Relaxed structures from a DFT study of the aqueous equilibrium [Cu(H2O)6]²⁺ + CH4N2O ⇌ [Cu(CH4N2O)(H2O)5]²⁺ + H2O; ligand, in any protonation state: urea

They can include metastable forms and fragments. Learned potentials proposed many of the starting structures.

A dissolved species (1 C, 1 Cu, 14 H, 2 N and 6 O atoms, charge +2, doublet), relaxed in B3LYP-D4 in a continuum of water:
24
pbc="F F F"
Cu 0.246 -0.459 -0.619
N -0.806 0.703 2.298
C -0.502 1.61 1.361
N -0.56 2.918 1.665
O -0.148 1.277 0.183
H -1.114 0.992 3.222
H -0.836 -0.287 2.043
H -0.863 3.241 2.578
H -0.316 3.6 0.955
O 1.322 0.564 -2.432
O -1.547 -0.399 -1.602
O -0.749 -1.867 0.99
O 0.76 -2.162 -1.584
O 2.017 -0.557 0.396
H 2.315 -1.465 0.573
H 2.15 1 -2.177
H 1.011 -1.987 -2.507
H -1.925 0.496 -1.615
H -1.598 -2.257 0.729
H 0.048 -2.824 -1.623
H -1.496 -0.676 -2.533
H 2 -0.113 1.26
H 0.792 1.266 -2.84
H -0.203 -2.614 1.281

A dissolved species (1 C, 1 Cu, 12 H, 2 N and 5 O atoms, charge +2, doublet), relaxed in B3LYP-D4 in a continuum of water:
21
pbc="F F F"
Cu -0.049 0.389 -1.015
N 2.547 -1.245 1.768
C 1.388 -0.792 1.265
N 0.278 -0.848 2.009
O 1.387 -0.32 0.079
H 2.609 -1.629 2.706
H 3.383 -1.207 1.194
H -0.6 -0.484 1.632
H 0.299 -1.223 2.953
O -0.356 -1.442 -1.789
O -1.008 1.17 -2.598
O -1.835 0.322 0.375
O 0.519 2.25 -0.503
H -0.136 -2.156 -1.165
H -2.583 -0.217 0.068
H -0.199 2.906 -0.464
H -1.736 0.631 -2.951
H 0.951 2.275 0.368
H -2.216 1.183 0.611
H -1.381 2.057 -2.455
H -1.265 -1.621 -2.087

A dissolved species (1 C, 1 Cu, 14 H, 2 N and 6 O atoms, charge +2, doublet), relaxed in B3LYP-D4 in a continuum of water:
24
pbc="F F F"
Cu -0.488 0.49 -0.43
N 1.983 -1.272 0.885
C 0.751 -1.532 1.338
N 0.588 -2.42 2.333
O -0.284 -0.961 0.86
H 2.791 -1.756 1.265
H 2.099 -0.648 0.082
H -0.347 -2.6 2.686
H 1.374 -2.92 2.737
O -2.715 0.783 0.212
O 1.698 0.533 -1.342
O -0.97 -0.885 -1.869
O -0.909 1.961 -1.754
O 0.091 1.851 0.979
H -2.851 0.556 1.146
H -3.323 0.201 -0.27
H 2.144 1.395 -1.351
H 1.776 0.193 -2.247
H -1.341 -1.702 -1.495
H -1.629 -0.563 -2.507
H -0.123 2.465 -2.026
H -1.536 2.617 -1.405
H 0.798 1.529 1.564
H 0.421 2.687 0.607

A dissolved species (1 C, 1 Cu, 12 H, 2 N and 5 O atoms, charge +2, doublet), relaxed in B3LYP-D4 in a continuum of water:
21
pbc="F F F"
Cu -0.001 0.058 -1.074
N 2.402 -0.72 2.206
C 1.29 -0.391 1.53
N 0.206 0.019 2.201
O 1.306 -0.479 0.257
H 3.226 -1.009 1.69
H 2.44 -0.686 3.221
H -0.657 0.21 1.689
H 0.207 0.066 3.216
O -0.315 -1.884 -1.483
O -0.901 0.561 -2.804
O -1.858 0.397 0.169
O 0.647 1.958 -0.937
H -0.152 -2.464 -0.719
H -2.297 1.255 0.051
H 0.019 2.63 -1.253
H -0.838 -0.118 -3.498
H 0.899 2.227 -0.037
H -2.559 -0.268 0.069
H -1.853 0.735 -2.697
H -1.21 -2.098 -1.798

A dissolved species with 12 outer waters (1 C, 1 Cu, 38 H, 2 N and 18 O atoms, charge +2, doublet), relaxed in B3LYP-D4 in a continuum of water:
60
pbc="F F F"
Cu -0.338 -0.057 -0.636
N 2.374 -1.665 0.479
C 1.238 -1.896 1.169
N 1.306 -2.673 2.26
O 0.126 -1.375 0.83
H 3.195 -2.226 0.71
H 2.286 -1.257 -0.459
H 0.472 -2.838 2.812
H 2.186 -3.13 2.505
O -2.603 0.282 0.098
O 1.773 -0.158 -1.837
O -0.808 -1.623 -1.799
O -0.86 1.264 -2.126
O 0.185 1.399 0.618
H -2.9 0.079 1.01
H -3.225 -0.195 -0.498
H 2.353 0.638 -1.817
H 1.65 -0.384 -2.77
H -1.431 -2.263 -1.364
H -1.294 -1.319 -2.608
H -0.124 1.895 -2.331
H -1.601 1.847 -1.812
H 1.149 1.379 0.864
H -0.011 2.328 0.332
O -0.345 3.93 -0.201
H 0.178 3.888 -1.037
H 0.013 4.67 0.311
O 4.129 -3.52 2.019
H 4.856 -3.22 2.588
H 4.368 -4.428 1.775
O -2.786 2.795 -0.963
H -2.081 3.344 -0.559
H -2.845 1.994 -0.392
O 3.74 2.282 3.523
H 3.237 1.996 4.303
H 4.658 2.039 3.723
O -2.132 -2.629 1.854
H -2.715 -1.924 2.207
H -1.332 -2.143 1.552
O 3.255 2.103 -1.347
H 3.23 1.897 -0.379
H 4.187 2.214 -1.587
O 2.807 1.249 1.182
H 2.93 0.282 1.178
H 3.158 1.581 2.046
O -4.139 -1.138 -1.719
H -5.105 -1.193 -1.67
H -3.795 -2.008 -1.4
O -2.343 -0.523 -3.769
H -1.931 0.304 -3.452
H -3.113 -0.656 -3.173
O -2.706 -3.219 -0.697
H -2.588 -3.096 0.285
H -2.741 -4.173 -0.858
O -3.55 -0.349 2.66
H -4.515 -0.303 2.756
H -3.195 0.12 3.432
O 1.025 3.203 -2.437
H 1.179 3.679 -3.266
H 1.908 2.899 -2.115
